Relaxed structures: Ni3Sn2 with Cu on 6 of 12 Ni sites

The cell and atoms relaxed within their starting symmetry. The learned potential PET-MAD chose the sites of any additives.

The crystal (Cu6Ni6Sn8), relaxed in r2SCAN:
{"group": "Pc", "cell": {"a": 5.17, "b": 8.331, "c": 7.226, "beta": 90.09}, "sites": [["Cu", "2a", 0.0031, 0.1162, 0.2296], ["Cu", "2a", 0.5044, 0.3794, 0.7708], ["Cu", "2a", 0.9981, 0.3769, 0.7652], ["Ni", "2a", 0.2375, 0.1289, 0.9043], ["Ni", "2a", 0.4976, 0.1249, 0.2362], ["Ni", "2a", 0.7559, 0.382, 0.0859], ["Sn", "2a", 0.2562, 0.3821, 0.1061], ["Sn", "2a", 0.2613, 0.1465, 0.5574], ["Sn", "2a", 0.7353, 0.1079, 0.9091], ["Sn", "2a", 0.7507, 0.3413, 0.4353]]}
